Relaxed surfaces of K2PbCr2O8 (R-3m)

Miller indices refer to the conventional cell with roughly a = 5.6 Å, c = 20.8 Å. A slab's termination, or an adsorbate's site, needn't be the most stable one. Unless it was free, the lattice is the bulk crystal's, which may come from another functional.

A (11-20) slab (8 Cr, 8 K, 32 O and 4 Pb atoms), relaxed in r2SCAN+rVV10 with the first 22 atoms held:
52
Lattice="7.6533 0 0 3.5018 8.8365 0 0 0 26.7157" pbc="T T F"
Cr 5.679 0.87 11.949
O 7.147 1.56 11.949
O 4.533 2.054 11.949
K 1.841 2.663 11.949
Pb 5.578 4.418 11.949
K 9.314 6.174 11.949
O 6.623 6.782 11.949
O 4.008 7.276 11.949
Cr 5.476 7.966 11.949
O 2.126 0.062 13.299
O 9.029 8.774 13.299
O 3.451 4.356 13.417
O 7.704 4.481 13.417
Pb 0 0 14.767
K 3.736 1.755 14.767
O 1.045 2.364 14.767
O 6.083 2.858 14.767
Cr 7.552 3.548 14.767
Cr 3.603 5.289 14.767
O 5.072 5.978 14.767
O 10.11 6.473 14.767
K 7.419 7.081 14.767
O 7.676 4.228 7.725
O 3.48 4.609 7.725
O 6.344 2.171 8.821
O 4.811 6.666 8.821
K 3.806 2.168 9.03
Cr 7.564 3.27 8.992
Cr 3.591 5.567 8.992
K 7.349 6.668 9.03
O 1.255 2.333 9.196
O 9.9 6.504 9.196
Pb 0 0 9.403
O 7.345 4.245 10.346
O 3.81 4.591 10.346
O 2.133 0.084 10.607
O 9.022 8.752 10.607
O 3.445 4.334 16.109
O 7.71 4.503 16.109
O 5.886 0.173 16.37
O 5.269 8.663 16.37
Pb 5.578 4.418 17.312
O 4.323 2.085 17.52
O 6.832 6.751 17.52
Cr 5.667 1.148 17.724
K 1.772 2.25 17.685
K 9.383 6.587 17.685
Cr 5.489 7.688 17.724
O 6.886 2.248 17.895
O 4.269 6.589 17.895
O 5.555 0.19 18.991
O 5.6 8.646 18.991

A (11-20) slab (12 Cr, 12 K, 48 O and 6 Pb atoms), relaxed in r2SCAN+rVV10 with the first 30 atoms held:
78
Lattice="7.6533 0 0 3.5018 8.8365 0 0 0 32.3524" pbc="T T F"
O 2.126 0.062 13.299
O 9.029 8.774 13.299
O 3.451 4.356 13.417
O 7.704 4.481 13.417
Pb 0 0 14.767
K 3.736 1.755 14.767
O 1.045 2.364 14.767
O 6.083 2.858 14.767
Cr 7.552 3.548 14.767
Cr 3.603 5.289 14.767
O 5.072 5.978 14.767
O 10.11 6.473 14.767
K 7.419 7.081 14.767
O 3.451 4.356 16.117
O 7.704 4.481 16.117
O 2.126 0.062 16.235
O 9.029 8.774 16.235
Cr 5.679 0.87 17.585
O 7.147 1.56 17.585
O 4.533 2.054 17.585
K 1.841 2.663 17.585
Pb 5.578 4.418 17.585
K 9.314 6.174 17.585
O 6.623 6.782 17.585
O 4.008 7.276 17.585
Cr 5.476 7.966 17.585
O 2.126 0.062 18.936
O 9.029 8.774 18.936
O 3.451 4.356 19.054
O 7.704 4.481 19.054
O 7.633 4.202 7.739
O 3.522 4.634 7.739
O 6.335 2.138 8.859
O 4.82 6.699 8.859
K 3.796 2.189 8.981
Cr 7.544 3.25 9.012
Cr 3.611 5.587 9.012
K 7.359 6.648 8.981
O 1.251 2.339 9.212
O 9.905 6.497 9.212
Pb 0 0 9.563
O 7.332 4.227 10.37
O 3.823 4.61 10.37
O 2.334 0.166 10.618
O 8.821 8.67 10.618
O 7.149 1.367 11.729
O 4.006 7.469 11.729
Cr 5.614 0.807 11.901
O 4.553 2.064 11.924
K 1.819 2.699 11.911
K 9.337 6.137 11.911
O 6.602 6.773 11.924
Cr 5.541 8.029 11.901
Pb 5.578 4.418 11.987
Pb 0 0 20.365
K 3.759 1.719 20.441
O 1.025 2.355 20.428
O 10.131 6.482 20.428
K 7.396 7.118 20.441
Cr 7.617 3.611 20.451
Cr 3.538 5.225 20.451
O 6.082 3.051 20.623
O 5.073 5.786 20.623
O 3.243 4.252 21.735
O 7.912 4.584 21.735
O 5.899 0.192 21.983
O 5.257 8.645 21.983
Pb 5.578 4.418 22.789
O 4.327 2.079 23.14
O 6.828 6.757 23.14
Cr 5.687 1.168 23.34
Cr 5.468 7.668 23.34
K 1.782 2.229 23.371
K 9.373 6.607 23.371
O 6.896 2.28 23.493
O 4.259 6.556 23.493
O 5.598 0.216 24.613
O 5.558 8.621 24.613
